Relaxed structures from a DFT study of these cases:
- an O vacancy with added 2 H near the interface of amorphous Al2O3 on amorphous InGaZnO4
- an O vacancy near the interface of amorphous Al2O3 on amorphous InGaZnO4

They can include metastable forms and reference structures, such as a clean host or a free molecule. Learned potentials proposed many of the starting structures, and made any amorphous part.

A periodic cell (Al52Ga20H2In20O157Zn20, charge +2), relaxed in r2SCAN:
271
Lattice="11 0 0 0 11 0 0 0 25.6374" pbc="T T T"
O 7.575 9.473 0.234
Ga 8.31 3.728 0.306
O 0.279 9.914 0.254
In 2.59 3.943 0.499
Zn 6.94 0.242 0.661
Zn 3.555 0.528 0.68
O 5.721 7.185 0.67
In 9.415 9.081 1.042
Ga 5.716 5.3 1.052
O 9.002 5.291 1.106
In 3.596 7.505 1.069
O 1.405 7.714 1.144
O 5.859 3.218 1.176
In 10.964 6.138 1.154
O 3.864 5.368 1.361
O 9.085 2.631 1.612
Zn 10.983 2.895 1.628
O 3.345 9.823 1.631
O 3.102 2.19 1.657
O 0.433 0.975 1.757
Zn 1.471 9.637 1.835
O 0.948 4.456 2.182
O 5.833 0.261 2.365
O 9.637 7.532 2.533
O 8.806 10.584 2.481
Ga 5.785 2.093 2.554
O 6.43 5.545 2.851
Zn 8.485 5.783 2.95
Ga 10.373 0.31 3.08
O 4.33 7.696 3.075
Ga 2.83 2.007 3.439
Zn 8.835 2.868 3.494
O 0.399 9.731 3.49
In 4.282 9.882 3.507
O 1.046 6.711 3.703
O 7.146 2.082 3.823
O 4.59 2.687 3.884
Zn 4.974 4.686 3.866
Ga 1.341 4.876 3.954
Ga 10.733 7.984 3.951
In 7.38 10.896 4.105
Zn 2.875 7.116 4.188
In 6.084 7.309 4.232
O 2.937 0.387 4.262
O 9.421 4.509 4.268
O 1.665 3.02 4.405
O 10.12 1.464 4.501
O 6.034 9.364 4.487
O 3.231 5.199 4.563
O 7.959 6.861 5.008
Zn 1.581 10.171 5.016
O 2.933 8.814 5.077
Ga 5.742 2.415 5.434
O 6.236 4.209 5.466
O 8.729 10.085 5.532
Zn 0.074 3.01 5.615
O 10.668 8.163 5.754
O 6.53 0.864 5.901
O 0.863 4.938 5.894
In 8.379 4.971 5.984
O 5.1 6.835 6.089
In 2.773 4.053 6.332
In 9.782 0.575 6.484
O 4.162 2.423 6.606
In 8.68 8.227 6.572
Zn 0.329 6.582 6.701
O 0.864 10.78 6.734
In 3.87 8.281 6.853
Zn 2.716 0.946 6.973
O 9.669 2.716 6.998
Zn 5.695 5.291 7.059
O 1.494 2.575 7.185
O 4.111 10.393 7.203
O 9.468 6.293 7.368
O 1.76 7.703 7.602
In 6.416 10.781 7.598
O 7.367 4.566 7.838
O 7.045 8.758 7.798
Ga 0.847 9.32 7.891
O 4.083 4.631 8.041
O 8.439 0.465 8.123
Ga 4.423 2.628 8.522
In 8.061 2.617 8.523
O 6.096 1.896 8.637
O 10.149 9.101 8.589
In 0.224 3.077 8.771
Zn 8.617 5.559 9.018
O 4.162 8.259 8.971
O 3.293 1.156 9.055
Ga 3.876 10.233 9.066
O 2.004 9.745 9.399
O 10.953 1.131 9.461
O 9.45 3.84 9.635
Zn 2.285 7.597 9.574
O 5.673 10.412 9.638
In 6.26 8.181 9.659
Ga 4.411 5.218 9.815
O 1.697 3.933 10.04
O 5.949 6.129 10.048
In 9.361 10.957 9.966
Zn 1.623 0.523 10.07
Ga 10.007 7.962 10.091
O 8.371 7.114 10.151
O 4.453 3.407 10.318
O 0.517 6.96 10.306
Zn 6.132 1.166 10.533
O 8.061 1.518 10.563
O 3.207 6.271 10.822
Ga 2.867 2.94 11.14
O 9.785 9.407 11.267
In 1.032 5.337 11.522
O 2.135 1.377 11.687
O 5.523 8.636 11.686
In 9.136 2.828 11.781
Zn 7.463 6.205 11.778
Ga 4.352 7.227 11.993
O 5.224 1.162 12.207
H 3.195 9.905 12.179
O 10.892 3.736 12.261
O 8.053 4.515 12.361
Zn 4.904 10.303 12.54
O 2.977 4.017 12.694
O 10.12 1.093 12.75
O 5.727 6.385 12.901
Ga 0.915 1.25 13.073
O 8.192 7.768 13.055
Ga 9.698 8.903 13.056
O 0.514 8.297 13.342
H 2.476 3.526 13.403
O 3.244 7.538 13.403
Ga 2.25 9.201 13.379
Zn 4.487 4.925 13.569
O 0.762 5.601 13.585
Ga 5.957 1.971 13.663
O 7.81 2.167 13.723
Ga 6.508 8.109 13.732
O 5.887 3.751 14.004
Al 7.718 4.099 14.05
O 1.429 10.778 14.017
Al 0.055 4.049 14.079
O 6.138 9.96 14.057
O 1.195 2.653 14.202
Al 0.661 7.004 14.567
O 9.453 9.898 14.553
In 9.262 1 14.762
O 9.416 3.911 14.798
O 7.406 5.589 15.075
O 3.084 9.267 15.134
O 5.3 1.383 15.33
O 4.094 5.731 15.353
Al 3.632 7.556 15.37
O 5.686 7.607 15.389
O 10.177 7.204 15.477
Al 6.137 10.829 15.623
O 1.96 6.814 15.694
O 3.087 3.433 15.821
Al 1.915 10.44 15.754
Al 5.791 5.75 15.936
Al 1.407 2.547 16.041
O 0.663 4.291 15.999
Al 8.652 6.453 16.035
Al 9.814 8.937 15.999
Al 2.43 5.084 16.086
O 7.775 0.264 16.183
O 2.239 1.033 16.311
O 10.536 1.913 16.255
Al 4.601 2.735 16.394
O 8.212 8.199 16.4
O 0.409 9.648 16.414
Al 9.779 3.559 16.633
O 5.727 4.1 16.777
O 5.515 9.748 16.851
Al 6.539 8.232 16.997
O 8.06 2.786 17.176
O 8.919 5.132 17.197
O 3.895 7.672 17.318
O 6.628 6.385 17.451
Al 7.272 4.303 17.632
Al 7.876 1.127 17.739
O 2.677 10.165 17.678
O 2.482 5.229 17.849
O 4.287 1.926 17.918
Al 4.149 9.315 17.871
O 1.501 2.595 18.051
Al 0.927 9.575 18.139
Al 2.614 1.074 18.153
Al 2.707 6.878 18.381
O 10.289 3.489 18.468
O 1.348 7.941 18.6
O 6.485 0.544 18.658
O 9.328 0.814 18.711
Al 10.884 1.807 18.742
Al 1.151 4.31 18.671
O 10.178 9.09 18.657
O 6.775 8.514 18.761
O 0.86 0.224 18.858
O 0.101 5.731 18.917
Al 9.442 5.023 19.239
Al 7.208 6.789 19.189
O 7.476 4.696 19.348
Al 10.673 7.427 19.328
O 8.937 6.807 19.378
Al 5.11 1.514 19.473
O 4.54 9.343 19.642
Al 9.459 10.327 19.686
Al 6.375 9.981 19.812
O 3.323 0.89 19.887
O 3.467 6.729 19.966
O 1.897 4.238 20.356
O 5.956 6.379 20.378
O 0.445 1.932 20.49
O 5.974 2.794 20.466
O 7.976 10.23 20.545
Al 0.974 0.201 20.751
Al 6.157 4.61 20.799
Al 4.85 7.761 20.757
O 5.547 0.35 20.888
O 2.058 9.756 20.862
O 9.788 4.674 20.962
O 0.101 7.463 21.048
Al 3.751 10.475 20.958
Al 2.962 5.472 21.087
O 10.428 10.407 21.114
Al 1.324 3.006 21.507
O 6.204 8.781 21.471
O 4.389 4.573 21.66
Al 6.595 1.649 21.822
Al 0.067 5.765 21.843
Al 1.665 8.167 21.794
O 3.617 8.242 22.019
O 1.838 6.278 22.18
Al 7.593 9.617 22.156
O 8.264 2.329 22.254
O 7.192 4.843 22.311
Al 8.868 4.174 22.399
O 2.71 2.448 22.518
O 1.006 0.474 22.56
O 0.473 3.988 22.66
O 3.867 10.923 22.775
Al 4.156 3.367 22.932
Al 10.607 10.243 22.893
O 6.988 0.102 23.028
O 9.064 9.074 23.006
O 5.616 2.388 23.142
O 9.791 5.917 23.115
Al 2.478 0.85 23.327
O 0.773 8.864 23.292
O 5.035 6.438 23.64
Al 4.154 7.908 23.642
Al 6.591 5.756 23.711
Al 9.29 7.453 23.765
Al 5.35 10.825 23.751
Al 8.701 1.702 23.871
O 10.001 0.524 24.21
O 9.324 3.521 24.211
O 7.592 7.159 24.202
Al 0.106 3.939 24.343
O 5.366 9.121 24.264
O 4.074 3.479 24.702
O 2.84 8.053 24.781
O 2.152 0.528 24.987
Al 5.722 2.636 25.024
Al 1.055 8.396 25.019
O 6.713 4.605 25.104
O 5.202 0.804 25.246
O 7.507 1.945 25.189
O 1.017 5.148 25.226
O 10.279 7.657 25.237
Al 6.566 8.214 25.201
O 0.597 2.579 25.356
Al 0.446 0.747 25.51

A periodic cell (Al52Ga20H2In20O157Zn20, charge +2), relaxed in r2SCAN:
271
Lattice="11 0 0 0 11 0 0 0 25.6374" pbc="T T T"
O 7.577 9.478 0.223
O 0.272 9.913 0.247
Ga 8.307 3.734 0.308
In 2.583 3.94 0.499
Zn 6.946 0.245 0.676
Zn 3.55 0.524 0.671
O 5.716 7.182 0.657
In 9.411 9.081 1.038
Ga 5.708 5.298 1.055
O 8.995 5.294 1.114
In 10.96 6.137 1.149
In 3.589 7.508 1.065
O 1.399 7.716 1.135
O 5.85 3.219 1.173
O 3.855 5.372 1.344
O 9.08 2.632 1.61
Zn 10.977 2.89 1.626
O 3.331 9.828 1.63
O 3.099 2.182 1.655
O 0.421 0.971 1.751
Zn 1.458 9.638 1.835
O 0.946 4.452 2.162
O 5.812 0.261 2.36
O 9.621 7.535 2.522
O 8.784 10.594 2.462
Ga 5.759 2.093 2.55
O 6.416 5.54 2.851
Zn 8.479 5.783 2.966
Ga 10.352 0.314 3.072
O 4.323 7.697 3.063
Ga 2.81 2.004 3.437
Zn 8.81 2.875 3.49
O 0.372 9.731 3.478
In 4.253 9.882 3.515
O 1.027 6.701 3.668
O 7.126 2.084 3.809
O 4.571 2.686 3.885
Zn 4.97 4.684 3.882
Ga 1.324 4.871 3.94
Ga 10.721 7.977 3.938
In 7.36 10.898 4.093
Zn 2.862 7.097 4.156
In 6.077 7.311 4.221
O 2.904 0.388 4.274
O 9.411 4.501 4.279
O 1.63 3.018 4.38
O 10.093 1.463 4.494
O 3.213 5.186 4.547
O 6.016 9.364 4.477
O 7.949 6.842 4.996
O 2.884 8.8 5.037
Zn 1.536 10.161 5.022
Ga 5.721 2.413 5.437
O 6.24 4.199 5.479
O 8.701 10.089 5.53
Zn 0.038 3.023 5.594
O 10.647 8.152 5.736
O 6.518 0.865 5.885
O 0.845 4.949 5.881
In 8.371 4.955 6.01
O 5.072 6.831 6.053
In 2.738 4.05 6.327
In 9.749 0.593 6.476
In 8.669 8.217 6.548
O 4.139 2.433 6.594
Zn 0.322 6.589 6.713
O 0.81 10.771 6.733
In 3.822 8.275 6.811
Zn 2.7 0.936 6.922
O 9.611 2.761 6.977
Zn 5.663 5.298 7.045
O 1.447 2.552 7.134
O 4.088 10.391 7.134
O 9.461 6.296 7.375
O 1.716 7.723 7.613
In 6.418 10.775 7.572
O 7.046 8.744 7.777
O 7.328 4.631 7.884
Ga 0.81 9.338 7.924
O 4.039 4.658 8.002
O 8.43 0.488 8.124
Ga 4.386 2.607 8.513
In 8.034 2.647 8.534
O 6.083 1.925 8.613
O 10.113 9.117 8.636
In 0.212 3.084 8.747
O 4.158 8.279 8.887
O 3.266 1.123 8.982
Zn 8.649 5.575 9.04
Ga 3.868 10.228 9.005
O 1.991 9.755 9.403
O 10.948 1.153 9.485
O 9.439 3.845 9.639
Zn 2.256 7.652 9.601
In 6.227 8.173 9.611
O 5.666 10.449 9.572
Ga 4.218 5.189 9.794
O 1.677 3.953 9.964
In 9.359 10.967 9.967
Zn 1.646 0.564 10.056
Ga 9.973 7.98 10.148
O 8.319 7.117 10.192
O 4.384 3.378 10.27
O 5.683 6.192 10.261
O 0.461 6.966 10.345
Zn 6.112 1.181 10.501
O 8.052 1.53 10.574
O 3.121 6.351 10.79
Ga 2.803 3.027 11.204
O 9.797 9.443 11.315
In 1.079 5.337 11.536
O 5.42 8.666 11.522
O 2.158 1.4 11.686
In 9.179 2.823 11.769
Ga 4.659 7.005 11.847
Zn 7.712 6.3 11.96
H 3.169 9.742 12.116
O 5.274 1.111 12.222
O 10.949 3.699 12.262
O 8.138 4.519 12.401
O 2.849 4.304 12.502
Zn 5.062 10.242 12.494
O 10.125 1.061 12.768
O 6.025 6.573 12.995
Ga 0.936 1.27 13.06
Ga 9.811 9.034 13.134
O 8.395 7.822 13.207
H 2.779 6.579 13.28
O 3.357 7.356 13.32
Ga 2.264 9.227 13.324
O 0.586 8.319 13.416
O 0.64 5.664 13.617
Ga 5.994 1.966 13.655
O 7.827 2.185 13.763
Zn 4.021 4.301 13.931
Ga 6.679 8.097 13.881
O 5.846 3.767 13.957
O 1.506 10.805 14.001
Al 0.086 4.038 14.068
Al 7.742 4.086 14.062
O 6.232 9.922 14.081
O 1.06 2.571 14.3
Al 0.612 7.031 14.66
O 9.544 9.953 14.68
In 9.325 1.054 14.809
O 9.458 3.845 14.845
O 3.145 9.206 15.038
O 7.476 5.569 15.1
O 5.336 1.361 15.326
O 4.108 5.712 15.386
Al 3.702 7.532 15.449
O 5.692 7.58 15.459
Al 6.196 10.818 15.635
O 3.165 3.432 15.731
O 2.006 6.807 15.664
O 10.218 7.239 15.669
Al 2.009 10.436 15.712
Al 5.828 5.711 15.869
O 0.728 4.29 16.043
Al 1.408 2.521 16.063
Al 2.436 5.083 16.124
Al 8.662 6.478 16.108
O 7.807 0.296 16.207
Al 9.847 8.982 16.165
O 2.308 1.035 16.302
O 10.565 1.892 16.43
Al 4.655 2.696 16.402
O 8.182 8.227 16.389
O 0.526 9.636 16.385
Al 9.798 3.562 16.675
O 5.764 4.074 16.744
O 5.543 9.741 16.857
Al 6.533 8.201 17.026
O 8.079 2.803 17.233
O 8.954 5.131 17.234
O 6.673 6.337 17.449
O 3.909 7.677 17.354
Al 7.281 4.33 17.645
O 2.748 10.166 17.65
Al 7.888 1.139 17.767
O 4.322 1.934 17.929
O 2.519 5.225 17.875
Al 4.202 9.317 17.906
O 1.565 2.599 18.039
Al 2.657 1.072 18.149
Al 1.004 9.581 18.096
Al 2.727 6.874 18.419
O 10.339 3.501 18.494
O 10.168 9.09 18.504
O 1.374 7.956 18.611
O 6.498 0.527 18.672
O 9.339 0.799 18.721
Al 10.902 1.785 18.654
Al 1.164 4.3 18.676
O 0.898 0.211 18.819
O 6.758 8.478 18.779
O 0.132 5.744 18.903
Al 9.47 5.032 19.231
Al 7.221 6.757 19.21
Al 10.695 7.432 19.297
O 7.487 4.714 19.366
O 8.957 6.825 19.36
Al 5.134 1.506 19.488
Al 9.474 10.294 19.644
O 4.558 9.338 19.668
Al 6.39 9.966 19.832
O 3.357 0.879 19.88
O 3.477 6.724 19.997
O 0.465 1.916 20.439
O 1.895 4.236 20.365
O 5.962 6.372 20.399
O 5.993 2.791 20.471
O 8.005 10.186 20.532
Al 0.985 0.196 20.718
Al 6.164 4.603 20.817
Al 4.865 7.753 20.788
O 5.573 0.345 20.902
O 2.078 9.76 20.85
O 9.793 4.693 20.954
O 0.115 7.475 21.021
Al 3.766 10.471 20.971
Al 2.963 5.46 21.107
O 10.462 10.351 21.061
Al 1.305 2.988 21.494
O 6.217 8.779 21.487
O 4.392 4.557 21.665
Al 6.612 1.651 21.832
Al 0.069 5.776 21.831
Al 1.674 8.173 21.787
O 3.62 8.255 22.026
O 1.833 6.28 22.183
Al 7.609 9.616 22.16
O 8.278 2.331 22.255
O 7.203 4.839 22.32
Al 8.886 4.181 22.401
O 0.997 0.477 22.528
O 2.7 2.443 22.509
O 0.45 3.969 22.649
O 3.871 10.93 22.776
Al 4.151 3.349 22.933
Al 10.616 10.238 22.865
O 7.005 0.102 23.03
O 9.081 9.074 22.997
O 5.618 2.378 23.142
O 9.795 5.926 23.103
Al 2.467 0.844 23.315
O 0.783 8.868 23.281
O 5.04 6.446 23.612
Al 4.156 7.915 23.648
Al 6.593 5.758 23.713
Al 9.291 7.455 23.764
Al 5.358 10.833 23.752
Al 8.707 1.706 23.875
O 10.008 0.525 24.191
O 9.323 3.529 24.216
O 7.593 7.165 24.197
Al 0.109 3.932 24.34
O 5.367 9.128 24.264
O 4.069 3.469 24.698
O 2.839 8.056 24.778
O 2.144 0.518 24.973
Al 5.72 2.634 25.027
Al 1.052 8.399 25.014
O 6.708 4.608 25.105
O 5.203 0.804 25.248
O 7.508 1.947 25.188
O 1.014 5.148 25.213
O 10.281 7.657 25.23
Al 6.567 8.219 25.2
O 0.598 2.574 25.352
Al 0.441 0.742 25.505

A periodic cell (Al52Ga20H2In20O157Zn20, charge +4), relaxed in r2SCAN:
271
Lattice="11 0 0 0 11 0 0 0 25.6374" pbc="T T T"
O 7.576 9.488 0.248
Ga 8.31 3.755 0.298
O 0.272 9.92 0.269
In 2.611 3.955 0.508
O 5.692 7.201 0.649
Zn 6.941 0.264 0.654
Zn 3.545 0.512 0.66
Ga 5.724 5.321 1.057
O 9.006 5.301 1.143
In 10.968 6.141 1.149
In 3.582 7.514 1.1
In 9.413 9.078 1.053
O 5.866 3.244 1.161
O 1.398 7.718 1.156
O 3.872 5.375 1.401
O 9.116 2.632 1.566
Zn 0.011 2.912 1.63
O 3.343 9.816 1.631
O 3.149 2.187 1.66
O 0.468 0.988 1.766
Zn 1.467 9.636 1.848
O 0.965 4.479 2.203
O 5.82 0.269 2.358
Ga 5.685 2.105 2.519
O 8.819 10.593 2.484
O 9.67 7.545 2.561
O 6.438 5.592 2.855
Zn 8.482 5.847 2.959
Ga 10.39 0.322 3.067
O 4.33 7.726 3.12
Ga 2.812 2.014 3.441
Zn 8.761 2.892 3.405
O 0.416 9.747 3.526
In 4.318 9.907 3.492
O 7.083 2.128 3.762
O 1.087 6.747 3.772
O 4.559 2.729 3.892
Zn 4.962 4.733 3.856
Ga 1.399 4.909 3.964
Ga 10.757 8.002 3.99
In 7.408 10.947 4.089
O 2.97 0.389 4.244
O 9.433 4.433 4.324
Zn 2.903 7.163 4.297
In 6.09 7.356 4.261
O 1.648 3.02 4.424
O 10.065 1.464 4.476
O 6.054 9.426 4.537
O 3.236 5.222 4.616
O 7.996 6.885 4.963
Zn 1.637 10.19 5.012
O 3.002 8.854 5.201
Ga 5.781 2.463 5.396
Zn 10.87 3.152 5.431
O 6.2 4.281 5.458
O 8.719 10.07 5.555
O 10.693 8.159 5.814
O 6.723 1 5.916
O 0.845 4.898 5.918
In 8.298 4.995 5.949
O 5.201 6.888 6.158
In 2.76 3.94 6.304
In 9.846 0.549 6.448
O 4.229 2.311 6.593
In 8.685 8.225 6.584
Zn 0.295 6.528 6.715
O 0.921 10.754 6.751
O 9.792 2.63 7.035
In 3.934 8.268 6.958
Zn 2.766 0.875 7.075
Zn 5.722 5.321 7.163
O 1.64 2.498 7.308
O 9.382 6.296 7.395
O 4.314 10.342 7.411
In 6.473 10.776 7.489
O 1.787 7.629 7.637
O 7.418 4.357 7.766
O 7.102 8.828 7.904
Ga 0.879 9.26 7.854
O 4.056 4.538 7.969
O 8.499 0.415 8.121
Ga 4.46 2.549 8.486
In 8.098 2.512 8.498
O 10.191 9.086 8.621
O 6.102 1.692 8.674
In 0.22 3.029 8.707
Zn 8.481 5.485 9.016
O 4.206 8.213 9.12
O 3.374 1.08 9.164
Ga 3.948 10.162 9.279
O 6.053 6.021 9.37
O 2.017 9.706 9.371
O 10.965 1.161 9.606
Zn 2.279 7.564 9.584
O 9.447 3.814 9.678
Ga 4.481 5.195 9.686
In 6.347 8.062 9.686
O 1.625 3.947 10.032
In 9.4 10.918 9.956
Zn 1.646 0.477 10.069
Ga 10.051 7.973 10.107
O 8.424 7.092 10.201
O 4.468 3.402 10.251
O 5.594 10.181 10.284
O 0.542 6.958 10.388
Zn 6.142 1.158 10.569
O 8.066 1.458 10.579
O 3.379 6.244 10.795
Ga 2.855 2.938 11.045
O 9.832 9.402 11.316
In 0.726 5.214 11.454
O 2.151 1.405 11.686
In 9.093 2.795 11.761
H 3.287 5.022 11.93
Ga 4.164 7.535 11.871
Zn 7.929 6.419 11.991
O 3.44 9.263 11.955
O 5.979 7.664 12.062
O 5.181 1.311 12.219
O 10.83 3.642 12.361
O 8.092 4.612 12.363
Zn 4.995 10.408 12.353
O 2.946 4.259 12.455
O 10.11 1.033 12.801
Ga 0.918 1.302 13.049
Ga 9.833 9.082 13.145
O 8.383 7.86 13.243
Ga 2.199 9.223 13.34
H 2.65 6.38 13.41
O 0.565 8.292 13.415
O 3.291 7.107 13.462
Ga 5.968 2.08 13.644
O 0.702 5.638 13.579
O 7.811 2.262 13.706
Ga 6.683 8.305 13.804
O 5.833 3.9 13.903
O 6.193 10.088 13.945
Al 7.753 4.148 14.037
O 1.566 10.828 13.951
Al 0.087 4.042 14.145
Zn 3.962 4.213 14.084
O 1.137 2.609 14.273
Al 0.592 7 14.667
O 9.545 9.954 14.699
In 9.284 1.054 14.797
O 9.431 3.893 14.847
O 7.446 5.654 14.995
O 3.128 9.173 14.995
O 5.678 7.589 15.242
O 5.319 1.444 15.305
Al 3.666 7.508 15.446
O 4.101 5.703 15.467
Al 6.148 10.882 15.576
O 1.97 6.792 15.696
O 10.194 7.225 15.661
Al 2.039 10.437 15.708
O 3.161 3.441 15.757
Al 5.835 5.711 15.85
O 0.721 4.3 16.011
Al 1.376 2.51 16.064
Al 8.615 6.5 16.091
O 7.761 0.318 16.157
Al 2.411 5.092 16.179
Al 9.86 8.979 16.203
O 2.304 1.044 16.292
O 8.163 8.262 16.333
O 0.554 9.633 16.349
O 10.545 1.914 16.352
Al 4.649 2.708 16.448
Al 9.747 3.551 16.679
O 5.787 4.074 16.719
O 5.507 9.739 16.743
Al 6.521 8.236 16.958
O 8.066 2.768 17.224
O 8.885 5.12 17.188
O 3.929 7.683 17.328
O 6.644 6.402 17.364
O 2.763 10.166 17.615
Al 7.275 4.278 17.655
Al 7.863 1.105 17.755
O 2.507 5.227 17.912
Al 4.224 9.327 17.893
O 4.3 1.949 17.952
O 1.531 2.609 18.021
Al 1.019 9.585 18.07
Al 2.636 1.075 18.159
Al 2.74 6.889 18.424
O 10.156 9.093 18.423
O 10.3 3.496 18.479
O 6.46 0.508 18.637
O 1.371 7.957 18.581
O 9.336 0.779 18.68
Al 10.883 1.791 18.685
Al 1.138 4.306 18.702
O 6.729 8.512 18.715
O 0.902 0.218 18.794
O 0.092 5.742 18.85
Al 9.437 5.05 19.229
Al 7.192 6.792 19.165
O 7.467 4.738 19.34
O 8.933 6.849 19.304
Al 10.69 7.429 19.263
Al 5.12 1.506 19.506
Al 9.471 10.278 19.619
O 4.547 9.342 19.655
Al 6.377 9.965 19.831
O 3.336 0.874 19.884
O 3.461 6.74 20.008
O 0.458 1.919 20.433
O 1.861 4.249 20.378
O 5.947 6.386 20.359
O 6.001 2.8 20.457
O 8.003 10.183 20.506
Al 0.991 0.193 20.707
Al 6.148 4.62 20.817
Al 4.855 7.756 20.801
O 2.067 9.75 20.828
O 5.572 0.351 20.893
O 9.78 4.717 20.941
O 0.113 7.472 20.985
O 10.465 10.345 21.031
Al 3.754 10.458 20.976
Al 2.947 5.468 21.114
Al 1.286 2.989 21.509
O 6.221 8.784 21.457
O 4.381 4.562 21.648
Al 6.618 1.664 21.835
Al 0.057 5.791 21.832
Al 1.664 8.179 21.783
O 3.616 8.286 22.03
Al 7.607 9.626 22.147
O 1.82 6.294 22.189
O 8.283 2.351 22.258
O 7.198 4.86 22.308
Al 8.886 4.205 22.404
O 0.997 0.483 22.508
O 2.686 2.462 22.52
O 0.419 3.977 22.649
O 3.865 10.946 22.766
Al 4.145 3.364 22.931
Al 10.612 10.247 22.853
O 6.998 0.11 23.012
O 9.08 9.089 22.985
O 5.613 2.393 23.133
O 9.78 5.948 23.094
Al 2.461 0.853 23.311
O 0.775 8.874 23.278
O 5.038 6.464 23.573
Al 6.593 5.784 23.705
Al 4.148 7.93 23.657
Al 5.354 10.849 23.744
Al 9.286 7.475 23.767
Al 8.722 1.727 23.878
O 10.018 0.536 24.186
O 9.329 3.548 24.226
O 7.588 7.191 24.201
Al 0.118 3.932 24.35
O 5.365 9.146 24.259
O 4.079 3.499 24.696
O 2.834 8.056 24.793
O 2.141 0.512 24.966
Al 5.724 2.651 25.018
Al 1.053 8.409 25.019
O 6.722 4.641 25.102
O 5.2 0.821 25.242
O 7.507 1.96 25.177
O 1.026 5.144 25.228
O 10.28 7.665 25.236
Al 6.56 8.242 25.206
O 0.614 2.576 25.359
Al 0.446 0.746 25.511
